Relaxed structures: amorphous Sn43Ga36In21 oxide

A learned potential made each cell by melting and quenching, and DFT then relaxed it at 0 K.

A cell of the glass, with its volume free (Ga14In8O65Sn16), relaxed in r2SCAN+rVV10:
103
Lattice="10.8026 0 0 0 10.8026 0 0 0 10.8026" pbc="T T T"
O 6.368 8.179 0.087
O 2.891 8.646 0.232
O 9.328 1.704 0.269
O 10.033 4.535 0.461
O 7.021 0.577 0.599
Sn 5.541 3.82 0.582
Ga 4.708 8.906 0.552
O 1.855 0.499 0.722
Sn 8.253 7.841 0.883
O 10.247 7.506 1.063
Ga 8.867 0.105 1.256
Ga 8.375 4.52 1.288
Ga 0.349 5.886 1.264
O 4.357 2.242 1.38
Sn 2.336 2.363 1.397
Sn 1.268 9.271 1.416
In 3.252 5.864 1.51
O 7.154 3.107 1.636
Ga 5.61 0.874 1.808
O 1.79 4.298 1.963
O 4.848 10.074 1.984
O 10.394 10.078 2.047
O 7.809 6.227 2.118
O 4.502 7.493 2.096
O 1.764 7.295 2.205
O 5.067 4.926 2.268
O 7.922 9.227 2.293
O 2.338 9.914 2.988
O 8.843 0.781 3.111
O 9.144 3.866 3.078
Sn 5.99 6.524 3.098
O 1.569 1.989 3.233
O 10.771 5.811 3.236
Sn 7.844 2.402 3.522
O 6.062 1.416 3.573
In 4.155 9.149 3.798
Sn 9.188 9.538 3.816
In 0.814 3.845 4.032
Ga 2.042 0.478 4.171
Sn 1.344 7.045 4.17
In 8.963 5.74 4.267
O 5.831 8.061 4.357
O 0.231 8.978 4.355
O 6.895 5.436 4.539
O 2.28 5.301 4.553
O 8.581 7.715 4.705
O 3.803 0.25 4.892
Ga 5.027 1.629 5.142
O 4.536 3.394 5.248
O 2.676 8.246 5.155
O 7.405 2.965 5.378
O 8.144 10.213 5.463
O 10.089 4.469 5.639
O 1.101 0.264 5.746
Ga 5.902 4.558 5.81
O 1.679 3.094 5.91
O 0.318 7.123 5.957
Ga 3.09 4.47 6.122
O 4.527 5.798 6.129
In 7.111 8.246 6.117
Sn 1.108 9.066 6.254
O 9.712 1.827 6.46
Sn 8.607 3.469 6.946
O 5.184 8.819 6.896
O 5.417 1.252 6.952
Ga 1.077 1.737 6.998
Sn 8.919 0.116 7.156
Sn 0.119 5.609 7.24
O 2.142 5.605 7.434
O 6.601 4.011 7.503
Ga 4.741 7.062 7.461
O 8.906 5.398 7.616
O 10.492 9.714 7.564
In 4.143 10.438 7.585
O 6.575 6.747 7.674
O 3.743 3.657 7.938
O 8.106 9.035 7.922
O 2.353 9.126 7.892
O 2.666 1.064 7.952
Ga 5.314 2.726 8.089
O 0.518 4.081 8.516
O 7.63 0.705 8.558
O 0.314 7.155 8.574
O 0.107 1.35 8.667
Ga 7.54 5.769 8.911
O 8.669 3.142 8.988
O 3.836 6.832 9.028
Sn 9.771 8.513 9.12
Sn 2.504 4.563 9.22
Sn 2.116 7.733 9.391
In 1.652 0.224 9.507
In 6.8 9.745 9.488
O 4.776 10.062 9.646
O 5.891 2.51 9.838
O 8.601 7.021 9.835
Sn 10.464 2.945 9.931
Ga 7.67 1.855 10.04
O 0.677 9.219 10.124
O 1.705 2.92 10.371
O 8.766 9.606 10.523
O 7.086 4.951 10.579
O 1.711 6.03 10.585
O 3.9 4.631 10.682

A cell of the glass, with its volume free (Ga13In7O62Sn16), relaxed in r2SCAN+rVV10:
98
Lattice="10.7429 0 0 0 10.7429 0 0 0 10.7429" pbc="T T T"
O 8.882 3.839 0.203
Sn 5.693 7.406 0.18
O 8.738 0.804 0.259
O 5.897 0.418 0.371
Ga 0.003 4.198 0.548
Sn 7.585 9.859 0.598
O 9.531 8.842 0.7
O 4.184 6.045 0.775
O 1.951 4.099 0.914
Ga 3.881 4.24 0.897
O 1.213 10.712 0.948
O 3.726 8.523 1.033
O 3.419 1.662 1.069
O 1.217 7.395 1.49
O 6.428 8.487 1.642
O 0.012 2.498 1.828
Ga 4.879 0.794 1.86
Sn 0.372 9.29 2.007
Sn 9.093 1.346 2.205
Sn 1.985 2.573 2.28
O 10.221 5.171 2.271
O 7.705 10.546 2.505
O 7.931 2.843 2.646
O 4.072 3.887 2.703
Sn 3.554 8.41 3.051
O 4.646 10.166 3.103
Ga 8.879 4.341 3.196
O 10.211 0.022 3.284
Sn 0.638 6.44 3.272
O 5.457 1.711 3.359
O 7.319 5.311 3.362
O 10.302 8.143 3.479
O 1.887 9.404 3.462
Ga 6.359 9.389 3.509
In 6.1 3.613 3.729
O 2.595 6.7 3.712
O 2.444 1.35 3.792
O 1.54 4.067 3.771
O 7.677 8.079 3.887
O 5.153 7.915 4.135
In 3.399 4.92 4.475
Ga 4.127 1.394 4.587
Sn 9.044 9.327 4.67
O 9.489 3.41 4.764
In 1.243 0.123 4.916
Sn 6.69 6.628 4.893
O 5.32 5.191 5.079
O 7.307 10.373 5.135
O 0.061 5.988 5.162
O 3.912 3.018 5.472
Sn 0.531 3.995 5.525
O 6.807 2.694 5.618
O 10.244 10.366 5.897
O 4.65 0.368 5.986
O 8.013 5.504 6.037
O 0.989 2.144 6.239
O 8.847 8.084 6.222
O 2.248 4.829 6.441
Sn 6.612 0.904 6.619
Sn 8.338 3.582 6.572
O 1.985 9.873 6.637
Ga 9.554 6.421 6.713
O 6.229 7.454 6.765
O 3.462 7.526 6.885
Ga 4.277 3.261 7.218
O 10.155 4.449 7.211
In 3.974 9.652 7.377
O 8.463 1.688 7.501
Sn 1.93 6.445 7.52
O 0.304 7.506 7.541
Ga 0.253 9.674 7.458
Ga 4.912 6.696 7.723
In 7.621 8.628 7.857
O 6.147 10.142 7.875
O 5.632 2.201 8.048
O 4.905 4.877 7.972
Sn 1.218 2.22 8.195
O 3.091 2.615 8.52
O 8.741 6.753 8.545
O 7.744 4.007 8.591
O 9.531 9.402 8.622
O 0.74 0.375 8.721
Ga 6.042 4.281 9.318
O 2.227 5.811 9.342
O 4.483 7.597 9.322
O 3.471 10.493 9.261
In 8.889 2.245 9.519
O 0.135 2.99 9.609
Sn 10.126 7.833 9.74
In 4.584 1.427 9.754
Ga 8.545 5.34 9.825
O 1.374 8.508 9.758
O 7.14 8.538 9.922
Ga 1.822 10.333 10.049
O 6.727 5.761 10.301
O 10.286 5.936 10.397
O 5.095 3.356 10.563
Sn 2.645 7.176 10.72

A cell of the glass, with its volume free (Ga14In8O65Sn16), relaxed in r2SCAN+rVV10:
103
Lattice="10.8376 0 0 0 10.8376 0 0 0 10.8376" pbc="T T T"
O 10.164 4.626 0.063
O 7.069 9.129 0.249
O 2.854 1.808 0.314
Sn 5.802 3.706 0.328
O 1.777 6.922 0.254
Sn 9.296 1.236 0.402
O 9.584 7.765 0.537
Sn 0.597 8.588 0.532
In 5.976 7.307 0.604
O 1.948 9.996 0.634
O 9.863 10.17 0.618
Ga 2.656 3.595 0.767
In 8.697 5.903 0.99
In 5.822 0.099 1.162
O 0.278 1.788 1.394
O 4.21 4.221 1.534
O 6.629 5.115 1.53
O 8.714 2.844 1.571
Sn 8.426 9.217 1.811
O 7.835 0.372 1.872
Sn 2.041 0.646 1.901
O 5.988 2.266 1.917
Sn 10.552 3.693 1.866
O 1.534 4.531 1.984
In 2.451 6.8 2.223
O 4.655 7.001 2.207
O 7.733 7.366 2.264
O 0.633 7.844 2.526
O 4.032 0.331 2.556
O 9.574 5.252 2.732
Ga 7.617 2.146 2.94
O 6.266 9.439 3.001
O 2.56 2.416 3.065
Sn 5.184 5.242 3.102
O 3.004 8.527 3.423
O 0.95 10.725 3.511
O 9.28 9.28 3.649
Sn 4.313 1.845 3.84
O 3.13 5.492 3.8
Ga 1.888 3.965 3.89
O 0.043 3.409 4.002
Sn 4.845 8.289 4.029
Ga 10.109 0.15 4.15
O 8.598 1.145 4.18
O 7.75 3.678 4.312
O 6.131 6.595 4.336
In 8.108 7.331 4.306
O 5.034 3.736 4.429
Ga 9.415 4.47 4.421
In 1.195 8.637 4.437
O 6.134 1.515 4.643
In 7.066 10.499 4.68
O 5.107 9.84 5.349
O 9.236 5.989 5.431
O 1.161 6.5 5.481
O 3.304 1.375 5.613
Ga 6.495 3.174 5.572
O 2.401 3.955 5.698
O 4.079 7.258 5.711
O 7.687 8.821 5.737
Ga 2.855 5.818 5.799
O 10.057 10.834 6.001
O 2.191 9.539 6.055
Ga 3.715 10.523 6.296
O 10.765 8.433 6.544
Ga 2.183 2.431 6.77
Ga 9.114 9.292 6.762
Sn 10.536 6.44 6.955
O 6.448 5.575 7.054
Ga 5.209 6.957 7.129
O 8.29 2.008 7.155
O 0.446 2.893 7.337
O 5.818 2.971 7.268
O 3.71 5.571 7.602
Sn 10.088 1.192 7.687
O 9.5 4.803 7.929
O 8.845 7.365 7.91
Sn 1.338 9.351 7.878
O 1.095 0.464 8.053
O 3.77 10.618 8.143
O 5.775 8.315 8.163
O 3.219 2.537 8.281
Ga 4.476 3.908 8.255
O 8.916 10.295 8.292
O 0.993 5.831 8.358
Sn 7.766 5.64 8.48
O 2.788 8.112 8.46
Sn 7.106 2.161 8.717
Sn 0.182 4.038 9.132
Ga 4.405 9.05 9.182
O 0.164 8.703 9.364
Sn 2.815 6.287 9.467
Ga 3.73 1.126 9.558
O 10.056 2.168 9.552
In 8.717 8.685 9.63
O 7.362 3.937 9.668
O 5.318 2.236 9.791
O 4.73 4.859 9.822
O 2.05 4.327 10.014
O 7.596 0.987 10.209
O 7.546 6.623 10.173
O 4.298 7.502 10.319
O 4.588 10.473 10.446

A cell of the glass, with its volume free (Ga12In8O62Sn16), relaxed in r2SCAN+rVV10:
98
Lattice="10.7658 0 0 0 10.7658 0 0 0 10.7658" pbc="T T T"
Ga 6.776 2.335 0.029
O 2.125 2.403 0.062
O 8.384 5.535 0.169
O 1.742 8.922 0.53
O 3.946 6.095 0.742
O 9.132 10.163 0.741
Ga 9.749 1.115 0.794
Ga 3.922 1.844 0.763
O 10.456 4.085 0.89
O 5.299 8.942 0.997
O 7.684 8.021 1.059
O 6.455 3.796 1.206
Sn 3.457 9.693 1.299
O 5.661 1.182 1.389
O 8.222 2.017 1.377
In 2.053 6.983 1.409
O 10.593 7.019 1.434
Sn 1.318 3.284 1.715
O 3.566 3.2 1.94
In 8.451 4.242 1.909
Sn 4.953 4.887 1.925
Sn 9.431 8.528 1.895
O 0.29 1.457 2.073
O 1.745 5.258 2.423
O 6.471 6.027 2.495
O 2.797 0.388 2.554
Sn 6.279 7.995 2.621
O 3.241 8.249 2.668
Sn 6.896 1.171 2.98
O 6.804 9.889 3.184
O 10.4 9.478 3.313
O 9.684 4.885 3.523
Sn 1.004 0.149 3.576
O 8.349 7.737 3.586
O 1.629 3.195 3.73
O 4.514 4.49 3.845
Ga 3.567 2.842 3.881
O 7.701 2.993 3.912
O 8.665 0.652 3.972
O 5.302 1.828 4.145
Sn 0.949 5.293 4.276
O 5.197 7.706 4.39
Ga 3.336 8.33 4.547
Ga 8.774 6.153 4.559
O 2.087 6.937 4.854
O 1.726 9.51 4.854
In 8.298 9.512 4.871
In 6.173 3.89 5.006
O 0.222 1.361 5.069
O 3.033 1.756 5.342
Sn 9.066 2.056 5.3
O 7.182 5.657 5.31
O 10.402 6.523 5.371
Ga 0.719 8.13 5.739
In 4.761 0.65 5.848
O 6.84 0.055 5.857
Ga 6.078 7.015 5.935
Ga 1.455 2.459 5.972
O 1.426 4.334 5.97
O 3.986 9.476 6.004
O 7.441 8.197 6.294
O 9.262 3.661 6.403
O 4.789 4.039 6.423
O 9.905 8.994 6.36
O 8.858 1.248 7.251
O 4.898 6.997 7.337
O 1.34 7.474 7.447
O 5.688 1.672 7.569
Ga 4.288 8.695 7.63
O 0.752 2.385 7.701
In 1.318 5.389 7.735
Sn 7.225 0.22 7.802
Sn 8.861 7.92 7.76
O 7.987 6.207 8.079
O 3.264 1.628 8.235
Sn 4.557 3.416 8.224
Sn 9.585 2.902 8.312
O 5.411 9.939 8.393
O 3.014 4.641 8.634
O 1.223 10.235 8.65
O 10.435 4.705 8.819
O 8.038 9.418 8.768
Ga 4.718 0.729 9.11
Sn 1.507 1.304 9.23
O 3.385 8.228 9.189
O 5.625 4.914 9.264
Sn 1.321 8.394 9.312
O 7.857 3.256 9.352
Ga 7.436 5.108 9.391
In 4.077 6.274 9.397
O 10.116 7.688 9.393
O 6.869 0.717 9.803
O 10.309 1.66 9.875
O 4.953 2.481 10.038
O 1.51 6.398 10.106
Sn 10.309 5.855 10.503
O 3.591 0.236 10.56
In 7.125 9.626 10.686

A cell of the glass, with its volume free (Ga14In8O65Sn16), relaxed in r2SCAN+rVV10:
103
Lattice="10.9755 0 0 0 10.9755 0 0 0 10.9755" pbc="T T T"
Sn 8.773 9.638 0.036
O 5.135 1.361 0.098
O 1.255 1.598 0.083
O 4.606 4.641 0.147
O 1.849 6.791 0.225
O 7.201 8.573 0.511
O 6.688 5.821 0.791
O 9.622 2.836 0.881
Sn 8.091 4.324 0.946
Sn 0.693 10.789 0.949
Sn 4.15 2.84 0.962
Ga 6.655 1.105 1.185
Sn 0.635 3.057 1.408
O 4.495 8.267 1.493
O 2.54 3.782 1.594
Ga 6.199 7.478 1.575
O 10.085 9.699 1.669
O 6.795 2.842 1.828
O 10.435 6.473 1.944
O 2.247 10.187 2.147
O 0.455 1.291 2.399
In 4.418 10.128 2.411
O 6.456 10.754 2.446
O 4.321 1.574 2.573
O 8.487 4.481 3.015
In 10.179 8.212 3.158
O 8.86 1.43 3.433
O 0.209 3.721 3.358
Ga 10.148 5.272 3.377
O 6.179 7.017 3.355
Ga 7.545 2.929 3.619
O 3.571 5.682 3.758
O 8.285 8.866 3.75
Ga 10.669 1.894 4
Ga 1.935 10.109 4.01
Sn 7.659 10.816 4.134
O 5.935 3.927 4.264
O 3.697 9.664 4.3
Sn 4.764 2.282 4.425
Ga 5.236 5.68 4.454
O 0.397 9.257 4.465
O 10.334 6.615 4.602
O 6.678 1.572 4.677
Ga 6.979 7.956 4.752
O 1.189 0.739 4.851
O 2.934 2.899 4.91
In 2.296 4.903 5.144
O 6.285 9.642 5.227
O 6.534 6.415 5.719
O 4.333 0.894 5.805
O 10.132 2.056 5.779
O 8.794 10.594 5.815
Ga 2.521 1.288 6.094
Ga 4.479 9.897 6.052
In 10.817 10.547 6.112
O 1.914 6.828 6.166
O 0.281 4.757 6.268
O 4.09 5.19 6.427
Sn 10.927 6.82 6.624
O 2.551 10.273 6.631
O 8.875 7.157 6.856
O 4.778 8.234 7.03
Sn 10.09 3.43 7.137
Ga 7.422 5.909 7.244
O 8.231 4.188 7.258
O 2.216 2.63 7.366
O 0.004 8.823 7.377
Sn 3.433 6.84 7.534
In 7.744 10.872 7.489
O 5.759 10.495 7.783
O 0.453 0.453 8.001
In 3.993 3.747 7.987
O 8.333 1.713 8.236
O 5.424 2.2 8.25
O 5.973 4.746 8.429
Sn 1.576 9.781 8.422
Ga 7.042 3.168 8.455
O 10.617 6.354 8.644
O 2.759 5.315 8.714
Ga 9.12 7.655 8.703
O 2.532 8.12 8.748
O 7.307 6.851 8.899
In 5.994 8.575 8.933
O 8.127 9.383 8.906
O 2.885 0.435 8.99
O 10.636 2.874 8.978
Sn 1.508 1.917 9.102
Sn 4.807 0.549 9.244
O 4.701 7.021 9.674
O 3.093 3.012 9.947
Sn 9.173 1.841 10.138
Ga 5.96 5.72 10.05
O 7.571 3.183 10.245
O 4.813 9.781 10.194
O 9.937 8.141 10.342
O 10.173 0.114 10.435
O 1.546 9.657 10.51
Sn 2.643 5.022 10.697
O 9.077 5.42 10.664
Sn 10.791 6.352 10.814
In 3.243 8.361 10.781
O 7.74 0.467 10.863
O 0.7 4.474 10.91

A cell of the glass, with its volume free (Ga14In8O65Sn16), relaxed in r2SCAN+rVV10:
103
Lattice="10.8757 0 0 0 10.8757 0 0 0 10.8757" pbc="T T T"
O 6.136 2.552 0.079
O 1.629 6.165 0.146
O 9.44 0.998 0.167
O 9.726 6.286 0.314
Ga 7.837 8.046 0.335
Ga 4.644 8.488 0.396
O 8.897 3.825 0.466
O 7.284 6.383 0.925
O 3.303 9.806 1.106
Ga 5.599 5.445 1.232
O 4.225 6.835 1.196
In 0.148 1.693 1.488
O 1.064 3.493 1.487
O 0.597 8.058 1.507
O 3.918 4.438 1.553
Ga 8.682 0.205 1.745
O 8.329 9.196 1.735
O 6.859 0.458 1.801
O 4.019 1.794 1.903
Ga 1.361 6.366 1.944
Sn 8.68 5.163 2.024
O 5.545 8.602 2.082
In 6.013 2.367 2.231
O 6.706 4.358 2.286
O 8.978 1.947 2.45
O 10.431 10.64 2.444
Ga 3.407 0.1 2.529
Sn 2.711 3.178 2.454
O 10.849 5.558 2.848
In 10.017 8.465 2.856
Ga 6.363 9.956 2.908
Ga 4.241 7.527 3.04
O 1.851 0.985 3.128
O 8.647 6.907 3.182
O 2.528 6.668 3.329
O 4.915 0.027 3.58
O 8.971 4.268 3.916
O 5.494 6.592 4.116
O 6.604 2.187 4.233
O 3.41 8.896 4.216
Sn 0.247 0.228 4.312
O 2.099 3.735 4.303
Sn 8.618 2.282 4.388
O 0.442 8.985 4.415
Sn 0.073 4.449 4.545
O 6.894 9.119 4.528
O 10.679 2.311 4.596
Sn 7.441 7.123 4.695
O 9.09 0.163 4.858
Sn 1.933 7.7 5.024
In 4.598 10.133 5.475
O 0.845 6.086 5.654
O 1.403 0.438 5.876
O 4.164 1.251 5.869
In 2.495 2.335 5.855
O 8.872 8.035 5.851
Ga 8.034 9.909 5.931
O 4.723 3.794 6.04
Sn 5.147 5.68 5.993
O 7.133 5.726 6.023
O 3.499 6.794 6.031
Sn 5.954 2.199 6.19
O 6.511 0.181 6.339
O 8.045 2.494 6.325
O 10.245 4.309 6.522
O 1.952 8.608 6.904
Ga 1.086 10.19 7.332
O 1.835 3.469 7.367
O 4.642 9.415 7.415
Ga 9.397 2.968 7.489
O 10.145 9.731 7.486
Sn 0.9 5.278 7.596
O 7.496 9.197 7.677
O 5.272 6.662 7.827
Sn 3.535 7.736 7.897
Sn 9.054 7.901 7.889
O 5.73 1.867 8.189
O 2.15 0.412 8.381
O 10.333 1.625 8.371
O 10.757 6.922 8.44
Sn 6.065 10.581 8.38
O 2.557 6.041 8.504
O 8.301 3.623 8.854
O 8.134 6.32 8.857
In 1.326 2.38 9.139
O 0.107 4.302 9.216
Ga 6.349 6.502 9.299
In 9.757 10.651 9.337
O 7.677 0.453 9.369
Ga 4.76 2.103 9.768
O 3.242 3.092 9.813
Ga 9.331 4.99 9.849
O 3.437 8.515 9.763
O 0.802 9.427 9.802
O 4.61 0.202 9.865
O 9.184 8.62 9.968
O 5.37 5.25 10.216
O 6.237 8.283 10.167
Sn 2.583 10.405 10.159
Sn 7.962 2.281 10.277
In 3.263 5.111 10.351
Sn 0.241 7.588 10.42
O 1.471 1.09 10.86
